Relaxed surfaces of BaGeAs2O8 (C2/m)

Miller indices refer to the conventional cell with roughly a = 8.4 Å, b = 5.4 Å, c = 8.0 Å, beta = 93.1°. A slab's termination, or an adsorbate's site, needn't be the most stable one. Unless it was free, the lattice is the bulk crystal's, which may come from another functional.

A (001) slab (8 As, 4 Ba, 4 Ge and 32 O atoms), relaxed in r2SCAN:
48
Lattice="5.3238 0 0 0 8.1069 0 0 0 31.3685" pbc="T T F"
Ba 0 8.084 8.253
O 2.662 7.066 8.604
O 0 2.379 8.786
As 0 3.171 10.253
As 2.662 7.331 10.262
O 1.347 4.202 10.355
O 3.977 4.202 10.355
O 1.283 0.207 10.471
O 4.041 0.207 10.471
O 2.662 6.193 11.468
O 0 2.182 11.634
Ge 2.662 4.343 11.676
Ge 0 0.372 11.887
O 2.662 2.516 11.965
O 0 6.645 11.994
O 1.389 4.555 13.111
O 3.935 4.555 13.111
O 1.303 0.503 13.23
O 4.021 0.503 13.23
As 2.662 1.542 13.325
As 0 5.537 13.263
O 0 6.123 14.82
O 2.662 2.139 14.87
Ba 0 0.678 15.684
Ba 2.662 4.732 15.684
O 0 3.34 16.548
O 2.662 7.325 16.498
As 2.662 7.922 18.044
O 1.303 0.854 18.138
O 4.021 0.854 18.138
As 0 3.926 18.105
O 1.389 4.908 18.257
O 3.935 4.908 18.257
O 0 2.818 19.375
O 2.662 6.947 19.403
Ge 0 0.985 19.482
Ge 2.662 5.121 19.692
O 0 7.281 19.734
O 2.662 3.271 19.901
O 1.283 1.149 20.897
O 4.041 1.149 20.897
O 1.347 5.261 21.013
O 3.977 5.261 21.013
As 2.662 2.133 21.106
As 0 6.293 21.116
O 0 7.085 22.582
O 2.662 2.398 22.765
Ba 0 1.379 23.116

A (001) slab with As4Ge2O12 beyond the crystal's formula (8 As, 2 Ba, 4 Ge and 28 O atoms), relaxed in r2SCAN:
42
Lattice="4.8493 0 0 -0.9954 8.9001 0 0 0 29.7011" pbc="T T F"
O -0.263 2.924 7.751
As 1.358 8.443 8.941
As 4.008 2.837 9.241
O -0.288 8.255 9.377
O 2.423 3.497 9.482
O 3.638 1.198 9.8
O 2.099 7.768 10.352
O 0.052 3.522 10.559
Ge 3.552 8.757 10.864
Ge 1.698 4.099 11.014
O 3.023 5.368 11.108
O 1.07 1.033 11.246
O -0.633 7.553 12.164
O 0.754 5.194 12.27
O 3.585 0.579 12.415
O 2.315 3.056 12.378
As 4.028 5.866 12.364
As 2.087 1.349 12.531
O 3.537 5.592 13.933
O 1.563 1.135 14.09
Ba 3.283 8.528 14.849
Ba 1.358 4.079 14.852
O 1.161 7.008 15.609
O 4.032 2.562 15.768
As 0.634 6.805 17.169
As 3.539 2.29 17.337
O 0.395 5.102 17.331
O 3.994 7.59 17.282
O 1.966 2.968 17.428
O 3.347 0.604 17.54
O 1.661 7.117 18.449
O -0.303 2.784 18.592
Ge 1.019 4.056 18.691
Ge 3.024 8.3 18.835
O 2.664 4.629 19.148
O 0.623 0.388 19.352
O 3.939 6.954 19.89
O 0.292 4.652 20.225
O 2.014 8.793 20.324
As 3.56 5.321 20.461
As 0.368 8.606 20.76
O 2.98 5.249 21.951
